Relaxed structures: P63/mmc Co(0001) on Fm-3m ZrO2(111)

7 cells of Co(0001) on 3 of ZrO2(111), with [5-4-10] along [1-21]; the film is strained by −4.6% and −4.6% in the plane and +5.1% along its normal. The learned potential PET-MAD placed the film on the substrate, for up to three pairs of terminations. DFT then relaxed up to 6 Å on each side of the interface, with the rest of the substrate held and the rest of the film rigid, and the same atoms of each slab alone.

The interface (Co42O42Zr21), relaxed in r2SCAN+rVV10:
105
Lattice="0 6.2226 0 -5.3889 -3.1113 0 0 0 44.8" pbc="T T F"
O -5.386 -1.037 6.679
O -3.59 2.074 6.679
O -1.793 5.186 6.679
Zr -3.594 -0.008 7.473
Zr -1.798 3.103 7.473
Zr -0.002 6.214 7.473
O -5.387 1.035 8.213
O -1.794 1.035 8.213
O -3.591 4.146 8.213
O -3.592 -0.002 9.621
O -5.388 3.109 9.621
O -1.796 3.109 9.621
Zr -3.597 -2.076 10.367
Zr -1.801 1.035 10.367
Zr -0.004 4.146 10.367
O -5.388 -1.039 11.095
O -3.592 2.073 11.095
O -1.796 5.184 11.095
O -3.593 -2.074 12.565
O -1.796 1.037 12.565
O 0 4.148 12.565
Zr -1.796 -1.037 13.299
Zr -3.593 2.074 13.299
Zr 0 2.074 13.299
O -3.593 0 14.032
O 0 0 14.032
O -1.796 3.111 14.032
O -1.796 -1.037 15.499
O -3.593 2.074 15.499
O 0 2.074 15.499
Zr -3.593 0 16.232
Zr 0 0 16.232
Zr -1.796 3.111 16.232
O -3.593 -2.074 16.965
O -1.796 1.037 16.965
O 0 4.148 16.965
O -3.593 0 18.432
O 0 0 18.432
O -1.796 3.111 18.432
Zr -3.593 -2.074 19.166
Zr -1.796 1.037 19.166
Zr 0 4.148 19.166
O -1.796 -1.037 19.899
O -3.593 2.074 19.899
O 0 2.074 19.899
O -3.593 -2.071 21.361
O -1.795 1.04 21.387
O -0.001 4.14 21.359
Zr -5.371 -1.035 22.105
Zr -1.807 -1.024 22.103
Zr -3.602 2.056 22.1
O -3.613 -0.012 22.844
O -5.361 3.086 22.827
O -1.806 3.148 22.841
O -1.805 -0.977 24.295
O -3.543 2.037 24.289
O -0.047 2.048 24.272
Zr -5.364 3.101 25.007
Zr -1.796 3.13 24.97
Zr -3.591 0.003 25.091
O -3.604 -2.081 25.666
O -0.009 4.133 25.688
O -1.783 1.07 25.908
Co -4.907 1.456 27.607
Co -4.084 3.766 27.603
Co -1.111 0.145 27.739
Co -2.589 1.921 27.712
Co -0.271 2.364 28.017
Co -1.803 4.163 28.028
Co -3.382 -0.287 28.067
Co -5.176 2.815 29.689
Co -1.353 1.469 29.844
Co -2.878 3.243 29.844
Co -3.653 1.067 29.894
Co -0.522 3.704 29.927
Co -4.399 -1.24 29.953
Co -2.071 -0.732 29.977
Co -3.382 -0.294 31.981
Co -1.044 0.147 31.96
Co -4.92 1.49 31.98
Co -2.599 1.914 31.978
Co -0.299 2.368 31.975
Co -4.143 3.683 31.98
Co -1.848 4.137 31.973
Co -4.396 -1.192 34.013
Co -2.086 -0.747 34.013
Co -3.626 1.031 34.013
Co -1.317 1.475 34.013
Co -5.166 2.809 34.013
Co -2.856 3.253 34.013
Co -0.547 3.698 34.013
Co -3.369 -0.303 36.117
Co -1.06 0.142 36.117
Co -4.909 1.475 36.117
Co -2.6 1.92 36.117
Co -0.29 2.364 36.117
Co -4.139 3.697 36.117
Co -1.83 4.142 36.117
Co -4.396 -1.192 38.22
Co -2.086 -0.747 38.22
Co -3.626 1.031 38.22
Co -1.317 1.475 38.22
Co -5.166 2.809 38.22
Co -2.856 3.253 38.22
Co -0.547 3.698 38.22

The strained slab of P63/mmc Co(0001) alone (Co42), relaxed in r2SCAN+rVV10:
42
Lattice="0 6.2226 0 -5.3889 -3.1113 0 0 0 24" pbc="T T F"
Co -3.388 -0.316 6.904
Co -1.078 0.128 6.904
Co -4.927 1.461 6.904
Co -2.618 1.906 6.904
Co -0.308 2.35 6.904
Co -4.157 3.684 6.904
Co -1.848 4.128 6.904
Co -4.409 -1.208 8.909
Co -2.099 -0.764 8.909
Co -3.639 1.014 8.909
Co -1.33 1.459 8.909
Co -5.179 2.792 8.909
Co -2.869 3.236 8.909
Co -0.56 3.681 8.909
Co -3.38 -0.319 11.004
Co -1.07 0.125 11.004
Co -4.919 1.459 11.004
Co -2.61 1.903 11.004
Co -0.3 2.348 11.004
Co -4.149 3.681 11.004
Co -1.84 4.125 11.004
Co -4.403 -1.21 13.052
Co -2.093 -0.766 13.052
Co -3.633 1.012 13.052
Co -1.323 1.457 13.052
Co -5.173 2.79 13.052
Co -2.863 3.235 13.052
Co -0.554 3.679 13.052
Co -3.377 -0.321 15.155
Co -1.067 0.123 15.155
Co -4.916 1.457 15.155
Co -2.607 1.901 15.155
Co -0.297 2.346 15.155
Co -4.146 3.679 15.155
Co -1.837 4.123 15.155
Co -4.403 -1.21 17.258
Co -2.093 -0.766 17.258
Co -3.633 1.012 17.258
Co -1.323 1.457 17.258
Co -5.173 2.79 17.258
Co -2.863 3.235 17.258
Co -0.554 3.679 17.258
